Relaxed point defects in HfMo2O8 (P-31c)

Each is one defect in a periodic cell, named by the atoms that it adds and removes. Nearby atoms may have rearranged, and its site needn't be the most stable one. Unless it was free, the lattice is the bulk crystal's, which may come from another functional.

One interstitial H atom (HHf6Mo12O48, charge -3, atomic moments summing to 1.8 μB), loosely relaxed in r2SCAN+rVV10:
67
Lattice="-5.0343 -8.7196 0 -10.0686 0 0 0 0 -11.401" pbc="T T T"
Hf -4.938 -2.756 -11.269
Hf -5.08 -8.699 -11.177
O -8.345 -5.844 -10.687
O -10.891 -7.264 -10.569
O -10.89 -4.32 -10.628
O -5.865 -4.337 -10.133
O -13.384 -8.69 -10.035
O -5.851 -7.209 -9.98
O -3.309 -2.872 -9.998
O -10.894 -1.455 -9.952
O -5.915 -1.443 -9.976
Mo -6.854 -5.75 -9.707
Mo -11.657 -8.566 -9.617
Mo -11.635 -3.047 -9.629
O -12.906 -5.813 -9.057
O -8.663 -3.318 -9.08
O -8.763 -8.357 -8.979
O -7.219 -5.698 -8.041
O -11.481 -3.358 -7.954
O -11.538 -8.274 -7.933
Mo -13.255 -5.851 -7.383
Mo -8.495 -3.063 -7.395
Mo -8.533 -8.651 -7.312
O -14.251 -7.303 -7.074
O -4.209 -4.433 -7.011
O -6.76 -2.88 -7.02
O -9.251 -1.505 -6.994
O -1.734 -0.072 -7.035
O -4.226 -1.49 -6.896
O -11.779 -5.849 -6.39
O -9.226 -4.383 -6.445
O -9.2 -7.312 -6.332
Hf -5.096 -8.687 -5.838
Hf -5.139 -3.092 -5.731
Hf -10.045 -5.797 -5.189
O -5.906 -7.253 -4.796
O -13.432 -8.681 -4.718
O -6.027 -4.465 -4.731
O -10.891 -1.471 -4.653
O -3.43 -3.113 -4.605
O -5.865 -1.489 -4.609
O -10.986 -4.259 -4.222
O -10.947 -7.355 -4.148
O -8.454 -5.693 -4.04
Mo -1.825 -2.747 -3.878
Mo -6.819 -0.154 -3.91
Mo -6.651 -5.965 -3.676
O -3.601 -5.867 -3.439
O -8.234 -2.52 -3.396
O -3.187 -0.774 -3.445
H -7.249 -7.449 -2.797
O -1.775 -2.7 -2.176
O -7.008 -0.336 -2.218
O -5.977 -5.557 -2.133
Mo -8.248 -8.718 -1.894
Mo -3.586 -5.773 -1.738
Mo -8.312 -2.752 -1.703
O -9.373 -7.293 -1.573
O -9.162 -4.306 -1.457
O -11.885 -5.804 -1.392
O -14.253 -7.281 -0.954
O -4.054 -4.186 -1.015
O -6.684 -2.887 -0.986
O -9.29 -1.489 -0.903
O -4.206 -1.263 -0.869
O -1.704 0 -0.83
Hf -10.092 -5.845 -0.425

One interstitial H atom (HHf6Mo12O48, charge -2, atomic moments summing to 0.9 μB), loosely relaxed in r2SCAN+rVV10:
67
Lattice="-5.0343 -8.7196 0 -10.0686 0 0 0 0 -11.401" pbc="T T T"
Hf -5.042 -8.694 -11.177
Hf -4.956 -2.785 -11.248
O -8.341 -5.842 -10.698
O -10.873 -7.267 -10.587
O -10.892 -4.321 -10.639
O -5.861 -4.33 -10.123
O -13.372 -8.692 -10.047
O -5.854 -7.21 -10.001
O -3.309 -2.88 -10.01
O -10.897 -1.443 -9.977
O -5.902 -1.444 -9.978
Mo -6.853 -5.751 -9.71
Mo -11.64 -8.563 -9.623
Mo -11.633 -3.04 -9.644
O -8.664 -3.337 -9.068
O -8.763 -8.352 -8.966
O -12.913 -5.826 -9.038
O -7.221 -5.699 -8.045
O -11.477 -3.353 -7.972
O -11.53 -8.267 -7.941
Mo -13.262 -5.854 -7.367
Mo -8.493 -3.084 -7.385
Mo -8.533 -8.645 -7.302
O -14.274 -7.295 -7.037
O -4.202 -4.423 -6.998
O -6.757 -2.892 -7.015
O -9.252 -1.52 -6.976
O -1.736 -0.061 -7.006
O -4.229 -1.494 -6.896
O -11.782 -5.849 -6.374
O -9.216 -4.406 -6.426
O -9.197 -7.311 -6.313
Hf -5.118 -3.052 -5.76
Hf -0.044 -0.01 -5.838
Hf -10.076 -5.805 -5.194
O -6.047 -4.492 -4.764
O -13.436 -8.683 -4.704
O -5.898 -7.276 -4.72
O -3.44 -3.093 -4.6
O -10.899 -1.464 -4.63
O -5.863 -1.497 -4.614
O -10.979 -4.258 -4.212
O -10.948 -7.358 -4.141
O -8.442 -5.691 -4.012
Mo -1.828 -2.754 -3.867
Mo -6.818 -0.161 -3.904
Mo -6.658 -5.943 -3.757
O -3.61 -5.844 -3.445
O -8.21 -2.528 -3.402
O -3.199 -0.737 -3.411
H -7.311 -7.415 -2.814
O -6.024 -5.581 -2.192
O -1.805 -2.697 -2.166
O -6.993 -0.347 -2.214
Mo -3.223 -0.003 -1.844
Mo -3.565 -5.771 -1.744
Mo -8.307 -2.75 -1.709
O -9.361 -7.299 -1.601
O -9.162 -4.3 -1.465
O -11.869 -5.81 -1.406
O -14.255 -7.274 -0.968
O -4.08 -4.199 -1.021
O -6.679 -2.884 -0.981
O -6.717 -8.703 -0.895
O -9.291 -1.482 -0.926
O -4.186 -1.242 -0.848
Hf -10.085 -5.828 -0.416

One interstitial H atom (HHf6Mo12O48, atomic moments summing to 0.9 μB), loosely relaxed in r2SCAN+rVV10:
67
Lattice="-5.0343 -8.7196 0 -10.0686 0 0 0 0 -11.401" pbc="T T T"
Hf -0.057 -0.033 -11.302
Hf -5.068 -2.898 -11.109
O -11.005 -7.299 -10.754
O -8.456 -5.796 -10.694
O -11.007 -4.393 -10.696
O -5.928 -7.269 -10.179
O -0.904 -1.515 -10.192
O -8.445 -0.03 -10.112
O -5.947 -4.406 -10.032
O -5.938 -1.427 -9.996
O -3.39 -2.922 -9.947
Mo -11.746 -8.556 -9.724
Mo -6.942 -5.859 -9.74
Mo -11.694 -3.08 -9.7
O -8.551 -8.253 -9.118
O -8.66 -3.277 -9.131
O -12.888 -5.773 -9.034
O -11.581 -8.194 -8.073
O -7.252 -5.91 -8.07
O -11.425 -3.301 -8.038
Mo -8.386 -8.584 -7.45
Mo -8.425 -3.027 -7.457
Mo -13.174 -5.865 -7.351
O -6.661 -2.946 -7.146
O -4.098 -1.47 -7.149
O -14.159 -7.311 -6.994
O -9.128 -1.462 -6.977
O -1.621 -0.029 -7.049
O -4.184 -4.488 -6.919
O -9.197 -7.357 -6.452
O -9.148 -4.336 -6.494
O -11.67 -5.807 -6.417
Hf -4.971 -2.877 -5.976
Hf -15.069 -8.712 -5.806
Hf -9.856 -5.81 -5.256
O -5.8 -1.323 -4.909
O -3.299 -2.985 -4.788
O -5.903 -7.355 -4.672
O -13.38 -8.608 -4.602
O -6.09 -4.005 -4.555
O -10.802 -1.508 -4.638
O -8.164 -5.789 -4.262
H -6.89 -3.46 -4.256
O -10.857 -4.342 -4.175
O -10.863 -7.241 -4.138
Mo -1.716 -2.838 -3.97
Mo -6.681 -0.073 -3.988
Mo -6.35 -5.838 -3.758
O -8.035 -2.69 -3.481
O -4.121 -5.663 -3.404
O -3.332 -0.443 -3.436
O -1.942 -2.647 -2.288
O -6.725 -0.451 -2.32
O -6.495 -5.839 -2.064
Mo -8.295 -2.798 -1.775
Mo -3.353 -0.154 -1.762
O -11.858 -5.78 -1.667
Mo -3.566 -5.776 -1.747
O -9.248 -7.323 -1.545
O -9.253 -4.273 -1.527
O -9.257 -1.431 -1.161
O -6.724 -8.688 -1.13
O -14.204 -7.287 -1.028
O -4.16 -4.369 -0.851
O -6.756 -2.98 -0.91
O -4.242 -1.449 -0.895
Hf -10.125 -5.82 -0.467

One interstitial H atom (HHf18Mo36O144, charge +1), loosely relaxed in r2SCAN+rVV10:
199
Lattice="10.0686 0 -11.401 -5.0343 8.7196 -11.401 5.0343 8.7196 11.401" pbc="T T T"
O 5.913 7.278 -18.297
O 3.353 8.695 -18.264
O 5.817 10.204 -18.264
Hf 5.054 8.679 -17.127
O 4.226 7.257 -15.912
O 6.701 8.766 -15.914
O 4.173 10.166 -15.873
O 7.102 6.003 -14.808
O 1.634 8.305 -14.801
O 6.204 11.868 -14.777
O 8.738 3.168 -13.689
O 2.945 6.001 -13.684
O -1.62 8.294 -13.689
O 8.436 8.293 -13.689
O 7.962 14.697 -13.7
O 3.665 11.95 -13.557
Mo 6.828 5.882 -13.132
Mo 1.668 8.606 -13.125
Mo 6.606 11.689 -13.12
H 3.68 12.847 -13.069
O 5.877 4.394 -12.87
O 0.867 10.185 -12.885
O 8.378 11.63 -12.949
O 5.827 7.255 -12.575
O 3.362 8.793 -12.584
O 5.939 10.15 -12.533
O 8.365 5.775 -12.23
O 0.809 7.333 -12.212
O 5.931 13.047 -12.181
Hf 5.022 8.707 -11.368
Hf -0.005 5.829 -11.079
Hf 10.059 5.816 -11.077
Hf 5.039 14.54 -11.053
O 6.722 2.947 -10.579
O 4.136 4.345 -10.57
O -0.815 10.14 -10.581
O 9.236 10.147 -10.596
O 1.693 11.683 -10.595
O 9.154 13.07 -10.6
O 9.257 1.471 -10.219
O 4.141 7.282 -10.202
O -3.368 8.673 -10.218
O 6.699 8.672 -10.191
O 4.219 10.201 -10.205
O 9.187 15.998 -10.225
O 9.208 4.334 -9.935
O 1.695 5.807 -9.919
O -0.867 7.3 -9.925
O 9.212 7.304 -9.935
O 4.156 13.062 -9.931
O 6.723 14.542 -9.925
Mo 8.257 2.847 -9.671
Mo 3.456 5.72 -9.657
Mo -1.68 8.864 -9.666
Mo 8.397 8.868 -9.669
Mo 3.21 11.573 -9.66
Mo 8.496 14.448 -9.678
O 6.348 5.543 -9.109
O 1.611 9.161 -9.109
O 7.116 11.459 -9.102
O 7.981 2.731 -7.994
O 3.694 5.531 -7.981
O -1.644 9.157 -7.989
O 8.455 9.166 -7.993
O 2.923 11.464 -7.986
O 8.745 14.265 -8.004
Mo 6.697 0.14 -7.43
Mo 1.804 2.851 -7.428
Mo 6.593 5.731 -7.436
Mo 1.653 8.86 -7.433
Mo 11.751 8.904 -7.448
Mo -3.237 11.562 -7.435
Mo 6.837 11.571 -7.426
Mo 11.634 14.427 -7.433
Mo 1.558 14.455 -7.429
O 0.852 4.332 -7.168
O 10.913 4.334 -7.187
O -1.71 5.799 -7.169
O 8.361 5.808 -7.182
O 0.847 7.291 -7.169
O 10.943 7.32 -7.197
O 5.885 13.057 -7.166
O 3.321 14.541 -7.166
O 5.892 16.011 -7.167
O 5.906 7.287 -6.892
O 3.347 8.68 -6.888
O 5.831 10.196 -6.884
O 5.841 1.419 -6.523
O 3.347 2.948 -6.518
O 5.927 4.351 -6.517
O 0.793 10.135 -6.523
O 10.877 10.153 -6.526
O -1.705 11.673 -6.53
O 8.367 11.669 -6.507
O 0.875 13.079 -6.516
O 10.945 13.064 -6.514
Hf 10.098 5.862 -6.103
Hf 0.001 5.813 -6.017
Hf 5.027 14.533 -6.022
Hf 5.022 8.724 -5.71
Hf 5.019 2.907 -5.388
Hf -0.004 11.627 -5.371
Hf 10.054 11.625 -5.347
O 9.173 4.328 -4.913
O -0.894 4.371 -4.869
O 1.703 5.752 -4.874
O 11.729 5.751 -4.876
O -0.811 7.302 -4.87
O 9.23 7.264 -4.887
O 4.142 13.089 -4.87
O 6.724 14.495 -4.864
O 4.234 16.032 -4.867
O 4.229 7.241 -4.527
O 6.714 8.751 -4.53
O 4.157 10.149 -4.514
O 6.85 2.904 -4.281
O 4.21 1.437 -4.213
O 4.209 4.379 -4.215
O -0.869 10.147 -4.232
O 9.217 10.117 -4.21
O 1.702 11.623 -4.228
O 11.771 11.621 -4.22
O -0.888 13.105 -4.236
O 9.207 13.111 -4.214
Mo -1.567 2.986 -3.964
Mo 8.569 2.997 -3.97
Mo 3.24 5.863 -3.971
Mo 13.272 5.873 -3.976
Mo -1.673 8.579 -3.966
Mo 8.394 8.551 -3.971
Mo 3.466 11.705 -3.965
Mo 8.256 14.6 -3.957
Mo 3.381 17.312 -3.963
O 1.32 3.17 -3.414
O 6.989 5.976 -3.438
O 1.618 8.28 -3.415
O 11.677 8.276 -3.413
O 6.355 11.89 -3.407
O 2.079 14.717 -3.414
O 2.969 5.992 -2.295
O 8.405 8.192 -2.3
O 3.703 11.888 -2.289
Mo 1.554 2.992 -1.737
Mo 6.828 5.899 -1.747
Mo 1.665 8.576 -1.741
Mo 11.72 8.571 -1.736
Mo 6.589 11.715 -1.729
Mo 1.801 14.6 -1.738
O 3.319 2.913 -1.477
O 0.859 10.147 -1.476
O 10.906 10.135 -1.471
O 8.352 11.627 -1.47
O 0.848 13.113 -1.482
O 5.858 4.446 -1.45
O 0.867 1.436 -1.184
O 3.361 8.752 -1.193
O 13.409 8.754 -1.187
O 5.899 10.162 -1.174
O 0.796 15.972 -1.19
O 5.918 7.283 -1.11
O 8.459 5.532 -0.996
O 0.881 4.376 -0.833
O 0.805 7.303 -0.833
O 10.855 7.288 -0.836
O 5.916 13.103 -0.827
O 3.335 14.498 -0.828
Hf 5.01 2.909 -0.317
Hf -0.005 11.627 -0.348
Hf 10.064 11.63 -0.331
Hf 15.095 8.724 -0.007
Hf 5.005 8.756 0.024
O 4.133 4.352 0.838
O 9.247 10.137 0.826
O 1.676 11.695 0.816
O 4.147 7.296 1.181
O 6.667 8.742 1.236
O 4.21 10.225 1.19
O 9.114 7.275 1.393
O 1.698 5.819 1.473
O 4.165 13.076 1.475
Mo 3.459 5.741 1.737
Mo 8.373 8.875 1.731
Mo 3.204 11.599 1.736
O 2.072 2.714 2.291
O 6.354 5.547 2.296
O 11.693 9.142 2.293
O 1.638 9.203 2.278
O 7.119 11.451 2.299
O 1.328 14.236 2.294
O 3.691 5.563 3.414
O 8.467 9.138 3.41
O 2.926 11.482 3.413
O 5.903 7.293 4.515
O 3.367 8.715 4.503
O 5.843 10.196 4.52
Hf 5.041 8.72 5.71
O 4.211 7.245 6.873
O 6.725 8.775 6.881
O 4.158 10.151 6.887

One interstitial H atom (HHf18Mo36O144, charge -1), relaxed in r2SCAN+rVV10:
199
Lattice="10.0686 0 -11.401 -5.0343 8.7196 -11.401 5.0343 8.7196 11.401" pbc="T T T"
O 3.373 8.648 -18.366
O 5.887 10.175 -18.366
O 5.911 7.3 -18.272
Hf 5.001 8.803 -17.116
O 4.095 10.28 -16.113
O 4.221 7.297 -15.937
O 6.7 8.789 -15.941
O 7.086 6.019 -14.819
O 1.674 8.274 -14.801
O 6.531 11.784 -14.836
O 8.748 3.162 -13.722
O 2.996 5.991 -13.704
O -1.647 8.262 -13.666
O 8.429 8.28 -13.709
O 8.077 14.753 -13.664
O 4.059 11.46 -13.607
Mo 6.849 5.867 -13.138
Mo 1.693 8.556 -13.121
Mo 6.611 11.643 -13.145
O 5.91 4.373 -12.894
O 0.877 10.12 -12.856
O 8.366 11.644 -12.808
O 5.847 7.208 -12.523
O 3.375 8.706 -12.53
O 6.064 10.042 -12.53
O 8.398 5.75 -12.252
O 0.818 7.266 -12.253
O 5.937 13.081 -12.311
Hf -5.012 8.716 -11.374
Hf 5.061 8.713 -11.364
Hf 5.042 14.54 -11.195
Hf 0.023 5.795 -11.057
Hf 10.081 5.806 -11.081
O 1.712 11.724 -10.671
O 6.741 2.945 -10.585
O 4.193 4.364 -10.585
O 9.255 10.111 -10.57
O -0.8 10.189 -10.621
O 9.221 13.073 -10.554
O 9.273 1.469 -10.201
O -3.322 8.722 -10.213
O 4.238 10.22 -10.245
O 9.186 16.019 -10.208
O 4.197 7.279 -10.144
O 6.707 8.653 -10.124
O -0.815 7.319 -9.968
O 4.185 13.082 -10.017
O 6.744 14.522 -10.008
O 9.233 4.324 -9.936
O 1.74 5.811 -9.929
O 9.209 7.264 -9.925
Mo 8.269 2.847 -9.665
Mo -1.613 8.899 -9.706
Mo 3.229 11.608 -9.736
Mo 8.494 14.453 -9.683
Mo 3.502 5.716 -9.644
Mo 8.415 8.838 -9.641
O 1.604 9.184 -9.138
O 7.147 11.488 -9.132
O 6.415 5.477 -9.04
O 2.933 11.522 -8.061
O 7.99 2.735 -7.99
O 3.73 5.498 -7.968
O 8.495 9.147 -7.969
O -1.547 9.207 -8.032
O 8.679 14.272 -8
Mo 1.678 8.881 -7.462
Mo 6.837 11.578 -7.46
Mo 6.7 0.14 -7.439
Mo 1.878 2.863 -7.397
Mo 6.643 5.698 -7.366
Mo 11.742 8.842 -7.424
Mo -3.212 11.599 -7.428
Mo 1.578 14.444 -7.442
Mo 11.638 14.488 -7.444
O -1.691 5.83 -7.194
O 0.881 7.307 -7.178
O 5.871 13.052 -7.181
O 3.339 14.539 -7.17
O 5.9 16.008 -7.165
O 0.905 4.342 -7.139
O 10.912 4.332 -7.097
O 8.399 5.791 -7.093
O 10.93 7.293 -7.088
O 3.38 8.703 -6.961
O 5.822 10.192 -6.977
O 5.947 7.269 -6.863
O 10.908 10.161 -6.556
O 10.953 13.08 -6.577
O 5.887 1.412 -6.482
O 3.398 2.922 -6.478
O 0.852 10.155 -6.523
O -1.682 11.679 -6.506
O 8.357 11.667 -6.525
O 0.895 13.071 -6.526
O 5.989 4.333 -6.42
Hf 0.008 5.83 -6.047
Hf 5.044 14.535 -6.022
Hf 10.088 5.807 -5.912
Hf 5.053 8.734 -5.741
Hf 0.011 11.627 -5.365
Hf 10.075 11.639 -5.408
Hf 5.108 2.875 -5.275
O -0.891 4.392 -4.89
O 1.683 5.782 -4.855
O -0.816 7.314 -4.892
O 4.154 13.104 -4.852
O 6.74 14.484 -4.873
O 4.238 16.016 -4.856
O 11.819 5.775 -4.825
O 9.261 7.303 -4.792
O 9.273 4.381 -4.713
O 4.204 7.278 -4.576
O 6.704 8.943 -4.573
O 4.139 10.165 -4.581
O 9.248 10.129 -4.295
O 11.783 11.646 -4.259
O 9.243 13.14 -4.268
O 4.162 1.409 -4.189
O 4.181 4.405 -4.244
O -0.841 10.142 -4.234
O 1.716 11.638 -4.215
O -0.799 13.111 -4.199
O 6.732 2.765 -4.073
Mo -1.557 2.996 -4.001
Mo 3.236 5.895 -3.985
Mo -1.681 8.587 -3.983
Mo 8.363 8.614 -3.96
Mo 3.479 11.705 -3.968
Mo 8.285 14.62 -3.985
Mo 3.36 17.277 -3.944
Mo 8.508 3.037 -3.792
O 6.908 6.494 -3.494
O 1.307 3.147 -3.435
O 1.657 8.309 -3.398
O 11.782 8.32 -3.443
O 6.355 11.861 -3.394
O 2.084 14.698 -3.382
H 7.776 4.485 -2.859
O 2.98 6.023 -2.305
O 8.44 8.472 -2.268
O 3.727 11.834 -2.286
Mo 6.888 5.836 -1.909
Mo 1.549 2.976 -1.757
Mo 11.788 8.616 -1.766
Mo 1.712 8.568 -1.715
Mo 6.602 11.673 -1.719
Mo 1.82 14.573 -1.703
O 5.772 4.431 -1.625
O 3.311 2.885 -1.513
O 10.964 10.176 -1.508
O 8.37 11.627 -1.474
O 0.906 10.135 -1.425
O 0.879 13.081 -1.446
O 0.871 1.427 -1.185
O 3.408 8.709 -1.17
O 13.467 8.798 -1.185
O 5.936 10.11 -1.16
O 0.821 15.943 -1.135
O 8.444 5.824 -1.002
O 5.931 7.11 -0.977
O 10.924 7.335 -0.874
O 0.896 4.368 -0.847
O 0.822 7.294 -0.83
O 5.931 13.057 -0.81
O 3.36 14.453 -0.81
Hf 5.051 2.968 -0.425
Hf 0.019 11.609 -0.294
Hf 10.083 11.621 -0.343
Hf 5.097 8.635 0.017
O 4.171 4.376 0.779
O 9.278 10.127 0.792
O 1.704 11.658 0.878
O 4.241 10.175 1.167
O 4.144 7.302 1.262
O 6.72 8.722 1.277
O 9.205 7.273 1.386
O 1.715 5.806 1.463
O 4.208 13.044 1.493
Mo 3.477 5.717 1.735
Mo 8.444 8.848 1.724
Mo 3.266 11.542 1.744
O 2.107 2.845 2.294
O 6.372 5.54 2.285
O 1.605 9.086 2.293
O 11.655 9.169 2.288
O 7.216 11.479 2.331
O 1.319 14.339 2.278
O 3.704 5.493 3.409
O 8.573 9.109 3.402
O 3.013 11.397 3.423
O 5.922 7.283 4.496
O 3.378 8.66 4.497
O 5.908 10.19 4.514
Hf 5.054 8.727 5.668
O 4.161 10.165 6.831
O 4.287 7.248 6.871
O 6.713 8.743 6.887
Mo 3.295 5.885 7.46

One interstitial H atom (HHf6Mo12O48, charge +1), loosely relaxed in HSE06:
67
Lattice="-5.0343 -8.7196 0 -10.0686 0 0 0 0 -11.401" pbc="T T T"
Hf -5.055 -8.702 -11.356
Hf -5.022 -2.9 -11.132
O -10.926 -7.307 -10.582
O -8.385 -5.762 -10.565
O -10.985 -4.389 -10.536
O -0.883 -1.472 -10.254
O -5.873 -7.224 -10.224
O -13.477 -8.717 -10.135
O -6.006 -1.45 -10.105
O -5.913 -4.37 -10.006
O -3.353 -2.905 -9.981
Mo -11.769 -8.599 -9.705
Mo -6.845 -5.838 -9.692
Mo -11.671 -2.992 -9.696
O -8.405 -8.319 -9.085
O -13.05 -6 -9.055
O -8.686 -3.163 -9.062
O -11.627 -8.386 -8.046
O -7.095 -5.929 -8.031
O -11.457 -3.138 -8.037
Mo -8.369 -8.555 -7.424
Mo -13.31 -5.862 -7.403
Mo -8.463 -2.992 -7.408
O -4.174 -4.381 -7.139
O -6.718 -2.917 -7.12
O -4.122 -1.402 -7.118
O -6.694 -8.68 -6.86
O -9.176 -1.447 -6.879
O -4.215 -7.229 -6.844
O -9.242 -7.272 -6.582
O -11.758 -5.788 -6.54
O -9.179 -4.354 -6.537
Hf -4.98 -2.861 -6.042
Hf -10.028 -0.034 -5.722
Hf -10.081 -5.814 -5.423
O -5.908 -4.401 -4.871
O -3.34 -2.976 -4.827
O -5.86 -1.459 -4.841
O -13.381 -8.672 -4.553
O -10.899 -1.468 -4.559
O -5.874 -7.257 -4.482
O -10.862 -7.317 -4.264
O -8.243 -5.823 -4.339
O -10.901 -4.335 -4.273
Mo -6.548 -5.735 -3.992
Mo -1.777 -2.861 -3.995
Mo -6.674 -0.133 -3.993
O -3.791 -5.623 -3.355
O -8.195 -2.752 -3.401
O -3.389 -0.369 -3.372
O -2.003 -2.749 -2.337
O -6.679 -0.45 -2.342
O -6.424 -5.474 -2.207
Mo -3.436 -5.763 -1.709
H -6.396 -4.575 -1.734
Mo -8.29 -2.837 -1.729
Mo -3.352 -0.109 -1.714
O -11.748 -5.81 -1.503
O -9.185 -7.275 -1.429
O -9.252 -4.265 -1.395
O -6.699 -8.678 -1.179
O -14.191 -7.275 -1.109
O -6.627 -3.206 -1.078
O -9.14 -1.434 -1.094
O -4.206 -1.411 -0.865
O -4.128 -4.385 -0.846
Hf -10.089 -5.823 -0.289

One interstitial H atom (HHf6Mo12O48, atomic moments summing to 0.9 μB), loosely relaxed in HSE06:
67
Lattice="-5.0343 -8.7196 0 -10.0686 0 0 0 0 -11.401" pbc="T T T"
Hf -0.056 -0.031 -11.297
Hf -5.069 -2.891 -11.154
O -11.011 -7.294 -10.702
O -8.453 -5.811 -10.641
O -11.003 -4.4 -10.628
O -5.934 -7.265 -10.19
O -0.897 -1.525 -10.207
O -5.939 -4.407 -10.094
O -5.94 -1.426 -10.052
O -8.44 -0.029 -10.122
O -3.386 -2.914 -10.006
Mo -6.913 -5.848 -9.759
Mo -11.753 -8.581 -9.737
Mo -11.711 -3.061 -9.712
O -8.539 -8.333 -9.098
O -8.602 -3.23 -9.104
O -12.958 -5.762 -8.995
O -11.588 -8.27 -8.099
O -7.18 -5.883 -8.107
O -11.484 -3.25 -8.062
Mo -8.378 -8.611 -7.444
Mo -8.404 -3.015 -7.443
Mo -13.202 -5.858 -7.33
O -6.662 -2.936 -7.089
O -4.096 -1.468 -7.096
O -1.624 -0.034 -7.054
O -14.147 -7.315 -6.985
O -9.125 -1.478 -6.972
O -4.195 -4.499 -6.851
O -9.16 -4.335 -6.55
O -9.185 -7.344 -6.524
O -11.678 -5.813 -6.47
Hf -4.966 -2.876 -5.932
Hf -15.069 -8.713 -5.813
Hf -9.84 -5.815 -5.301
O -5.808 -1.337 -4.854
O -5.894 -7.333 -4.718
O -3.297 -2.975 -4.745
O -10.824 -1.51 -4.665
O -13.374 -8.631 -4.623
O -6.103 -4.001 -4.527
O -8.175 -5.8 -4.303
H -6.904 -3.47 -4.259
O -10.867 -7.245 -4.211
O -10.854 -4.344 -4.242
Mo -1.693 -2.852 -3.997
Mo -6.688 -0.054 -4.008
Mo -6.364 -5.842 -3.786
O -4.08 -5.724 -3.365
O -8.104 -2.698 -3.425
O -3.311 -0.379 -3.391
O -6.741 -0.372 -2.351
O -1.865 -2.67 -2.332
O -6.529 -5.844 -2.12
Mo -3.548 -5.785 -1.728
Mo -8.321 -2.807 -1.742
Mo -3.352 -0.129 -1.735
O -11.856 -5.79 -1.611
O -9.251 -7.323 -1.478
O -9.258 -4.272 -1.45
O -6.734 -8.7 -1.107
O -9.242 -1.431 -1.13
O -14.21 -7.265 -0.999
O -4.168 -4.372 -0.893
O -6.758 -2.956 -0.947
O -4.228 -1.45 -0.934
Hf -10.127 -5.821 -0.407

One interstitial H atom (HHf6Mo12O48, charge -1), loosely relaxed in HSE06:
67
Lattice="-5.0343 -8.7196 0 -10.0686 0 0 0 0 -11.401" pbc="T T T"
Hf -10.008 -0.109 -11.367
Hf -5.046 -2.931 -11.246
O -10.906 -7.307 -10.623
O -8.383 -5.768 -10.618
O -10.907 -4.346 -10.566
O -5.868 -7.26 -10.29
O -13.424 -8.695 -10.104
O -5.901 -4.392 -10.093
O -3.347 -2.94 -10.074
O -5.927 -1.462 -10.103
O -0.922 -1.449 -10.137
Mo -6.827 -5.869 -9.775
Mo -11.694 -8.611 -9.73
Mo -11.686 -3.013 -9.698
O -8.543 -8.383 -9.077
O -12.985 -5.833 -9.027
O -8.704 -3.154 -8.991
O -11.526 -8.361 -8.075
O -7.072 -5.953 -8.115
O -11.536 -3.217 -8.034
Mo -8.442 -8.606 -7.412
Mo -13.294 -5.82 -7.374
Mo -8.488 -2.976 -7.335
O -14.246 -7.261 -6.983
O -4.21 -4.386 -7.029
O -6.741 -2.914 -7.039
O -4.203 -1.421 -7.022
O -1.704 -0.057 -6.975
O -9.205 -1.445 -6.822
O -9.207 -7.262 -6.551
O -11.773 -5.796 -6.476
O -9.177 -4.364 -6.474
Hf -5.054 -2.905 -5.876
Hf -5.091 -8.62 -5.737
Hf -10.039 -5.841 -5.331
O -6.027 -7.12 -4.786
O -3.326 -2.937 -4.773
O -5.867 -4.341 -4.688
O -5.919 -1.441 -4.738
O -13.497 -8.524 -4.551
O -0.85 -1.406 -4.58
O -10.952 -7.357 -4.307
O -10.89 -4.29 -4.27
O -8.41 -5.947 -4.135
Mo -1.749 -2.81 -3.981
Mo -6.814 -0.118 -3.952
Mo -6.652 -5.691 -3.834
O -3.561 -5.729 -3.432
O -8.305 -2.251 -3.422
O -3.319 -0.35 -3.389
H -7.398 -4.267 -2.861
O -6.073 -6.031 -2.276
O -1.953 -2.686 -2.319
O -6.744 -0.231 -2.281
Mo -8.26 -2.928 -1.87
Mo -3.513 -5.854 -1.76
Mo -3.298 -0.114 -1.726
O -9.355 -4.324 -1.57
O -9.147 -7.291 -1.423
O -11.851 -5.835 -1.399
O -14.136 -7.44 -1.16
O -1.624 -0.037 -1.15
O -6.675 -2.918 -1.052
O -4.183 -4.405 -0.97
O -9.16 -1.678 -0.885
O -4.188 -1.413 -0.923
Hf -10.084 -5.783 -0.371

One interstitial H atom (HHf6Mo12O48, charge -3, atomic moments summing to 1.8 μB), loosely relaxed in HSE06:
67
Lattice="-5.0343 -8.7196 0 -10.0686 0 0 0 0 -11.401" pbc="T T T"
Hf -4.938 -2.732 -11.332
Hf -5.114 -8.703 -11.181
O -8.345 -5.847 -10.623
O -10.891 -4.335 -10.566
O -10.904 -7.279 -10.514
O -5.86 -4.354 -10.204
O -3.312 -2.892 -10.054
O -13.39 -8.701 -10.044
O -5.853 -7.205 -9.985
O -10.889 -1.483 -9.966
O -5.932 -1.453 -10.027
Mo -6.823 -5.739 -9.72
Mo -11.681 -8.604 -9.633
Mo -11.663 -3.044 -9.649
O -8.593 -3.259 -9.051
O -12.969 -5.782 -9.018
O -8.75 -8.445 -8.945
O -7.134 -5.656 -8.067
O -11.561 -8.368 -7.965
O -11.543 -3.323 -7.989
Mo -13.278 -5.83 -7.36
Mo -8.469 -3.031 -7.381
Mo -8.524 -8.674 -7.291
O -14.242 -7.287 -7.055
O -4.203 -4.422 -6.952
O -6.76 -2.862 -6.962
O -9.249 -1.505 -6.984
O -1.736 -0.068 -7.018
O -4.212 -1.476 -6.817
O -9.228 -4.37 -6.506
O -9.195 -7.301 -6.387
O -11.779 -5.847 -6.439
Hf -5.099 -8.671 -5.833
Hf -5.148 -3.092 -5.671
Hf -10.018 -5.786 -5.246
O -5.879 -7.249 -4.782
O -13.421 -8.697 -4.739
O -6.03 -4.458 -4.703
O -10.906 -1.473 -4.681
O -3.425 -3.113 -4.562
O -5.897 -1.485 -4.566
O -10.983 -4.252 -4.29
O -10.939 -7.341 -4.22
O -8.456 -5.699 -4.088
Mo -1.803 -2.761 -3.917
Mo -6.816 -0.112 -3.944
Mo -6.661 -5.976 -3.67
O -3.201 -0.764 -3.455
O -3.561 -5.902 -3.369
O -8.314 -2.541 -3.338
H -7.248 -7.458 -2.818
O -7.019 -0.256 -2.276
O -5.997 -5.575 -2.151
O -1.715 -2.713 -2.239
Mo -8.234 -8.702 -1.936
Mo -3.553 -5.783 -1.692
Mo -8.351 -2.773 -1.67
O -9.366 -7.283 -1.518
O -9.179 -4.312 -1.393
O -11.886 -5.81 -1.32
O -4.062 -4.194 -1.069
O -6.708 -2.869 -1.028
O -4.191 -7.251 -0.913
O -9.27 -1.48 -0.893
O -4.194 -1.277 -0.898
O -1.698 -0.014 -0.835
Hf -10.073 -5.882 -0.366
